Relaxed structures: P-3m1 Ti2O(0001) on Fm-3m Cu(110)

5 cells of Ti2O(0001) on 4 of Cu(110), with [1-100] along [1-10]; the film is strained by −1.1% and −3.1% in the plane and +1.6% along its normal. The learned potential PET-MAD placed the film on the substrate, for up to three pairs of terminations. DFT then relaxed up to 6 Å on each side of the interface, with the rest of the substrate held and the rest of the film rigid, and the same atoms of each slab alone.

The interface (40 Cu, 15 O and 30 Ti atoms), relaxed in r2SCAN+rVV10:
85
Lattice="-5.0479 0 0 -2.5239 -7.1388 0 0 0 40.32" pbc="T T F"
Cu -6.306 -5.356 7.117
Cu -3.782 -5.356 7.117
Cu -3.782 -1.787 7.117
Cu -1.258 -1.787 7.117
Cu -5.044 -3.571 8.253
Cu -2.52 -3.571 8.253
Cu -5.044 -0.002 8.253
Cu -2.52 -0.002 8.253
Cu -6.305 -5.354 9.55
Cu -3.781 -5.354 9.55
Cu -3.781 -1.784 9.55
Cu -1.257 -1.784 9.55
Cu -5.046 -3.57 10.785
Cu -2.523 -3.57 10.785
Cu -5.046 0 10.785
Cu -2.523 0 10.785
Cu -6.31 -5.354 12.023
Cu -3.786 -5.354 12.023
Cu -3.786 -1.785 12.023
Cu -1.262 -1.785 12.023
Cu -5.051 -7.136 13.292
Cu -5.049 -3.568 13.293
Cu -2.525 -3.57 13.29
Cu -5.046 -0.002 13.291
Cu -3.785 -1.792 14.549
Cu -3.785 -5.36 14.567
Cu -6.313 -5.346 14.551
Cu -1.266 -1.778 14.568
Cu -5.057 -7.134 15.79
Cu -5.048 -3.57 15.792
Cu -2.525 -3.569 15.793
Cu -5.039 -0.004 15.788
Cu -3.783 -5.367 17.115
Cu -6.319 -5.341 17.089
Cu -3.79 -1.797 17.086
Cu -1.26 -1.775 17.117
Cu -5.046 -3.59 18.268
Cu -2.527 -3.549 18.265
Cu -5.034 0 18.264
Cu -2.55 -0.002 18.256
Ti -6.27 -5.67 20.1
Ti -3.748 -1.525 20.092
Ti -3.746 -4.396 20.311
Ti -1.229 -2.82 20.327
Ti -1.277 -0.038 20.407
Ti -4.62 -0.038 22.435
Ti -4.667 -5.74 22.518
Ti -2.11 -4.337 22.479
Ti -4.632 -2.879 22.475
Ti -2.143 -1.474 22.518
O -2.955 -5.756 23.818
O -5.486 -4.308 23.827
O -2.962 -2.905 23.827
O -5.479 -1.458 23.818
O -2.972 -0.037 23.828
Ti -1.272 -0.038 25.148
Ti -6.324 -5.749 25.152
Ti -3.798 -4.323 25.151
Ti -1.274 -2.892 25.151
Ti -3.8 -1.466 25.152
Ti -4.678 -5.749 27.372
Ti -2.154 -4.322 27.372
Ti -4.678 -2.894 27.372
Ti -2.154 -1.466 27.372
Ti -4.678 -0.038 27.372
O -2.991 -5.75 28.7
O -5.515 -4.322 28.7
O -2.991 -2.894 28.7
O -5.515 -1.466 28.7
O -2.991 -0.038 28.7
Ti -6.358 -5.752 29.998
Ti -3.834 -4.324 29.998
Ti -1.31 -2.897 29.998
Ti -3.834 -1.469 29.998
Ti -1.31 -0.041 29.998
Ti -4.703 -5.751 32.354
Ti -2.179 -4.324 32.354
Ti -4.703 -2.896 32.354
Ti -2.179 -1.468 32.354
Ti -4.703 -0.04 32.354
O -3.038 -5.753 33.267
O -5.562 -4.325 33.267
O -3.038 -2.897 33.267
O -5.562 -1.47 33.267
O -3.038 -0.042 33.267

The strained slab of P-3m1 Ti2O(0001) alone (15 O and 30 Ti atoms), relaxed in r2SCAN+rVV10:
45
Lattice="-5.0479 0 0 -2.5239 -7.1388 0 0 0 26.88" pbc="T T F"
Ti -6.302 -5.751 6.962
Ti -3.779 -4.323 6.962
Ti -1.254 -2.896 6.962
Ti -3.779 -1.468 6.962
Ti -1.254 -0.04 6.962
Ti -4.651 -5.746 9.165
Ti -2.127 -4.318 9.165
Ti -4.651 -2.89 9.165
Ti -2.127 -1.462 9.165
Ti -4.651 -0.035 9.165
O -2.969 -5.746 10.499
O -5.493 -4.318 10.499
O -2.969 -2.89 10.499
O -5.493 -1.463 10.499
O -2.969 -0.035 10.499
Ti -6.33 -5.746 11.833
Ti -3.806 -4.318 11.833
Ti -1.282 -2.89 11.833
Ti -3.806 -1.462 11.833
Ti -1.282 -0.035 11.833
Ti -4.686 -5.748 14.052
Ti -2.162 -4.321 14.052
Ti -4.686 -2.893 14.052
Ti -2.162 -1.465 14.052
Ti -4.686 -0.037 14.052
O -3 -5.749 15.381
O -5.524 -4.321 15.381
O -3 -2.893 15.381
O -5.524 -1.465 15.381
O -3 -0.038 15.381
Ti -6.366 -5.751 16.679
Ti -3.842 -4.324 16.679
Ti -1.318 -2.896 16.679
Ti -3.842 -1.468 16.679
Ti -1.318 -0.04 16.679
Ti -4.711 -5.751 19.035
Ti -2.187 -4.323 19.035
Ti -4.711 -2.895 19.035
Ti -2.187 -1.467 19.035
Ti -4.711 -0.04 19.035
O -3.046 -5.752 19.948
O -5.57 -4.324 19.948
O -3.046 -2.896 19.948
O -0.522 -1.469 19.948
O -3.046 -0.041 19.948
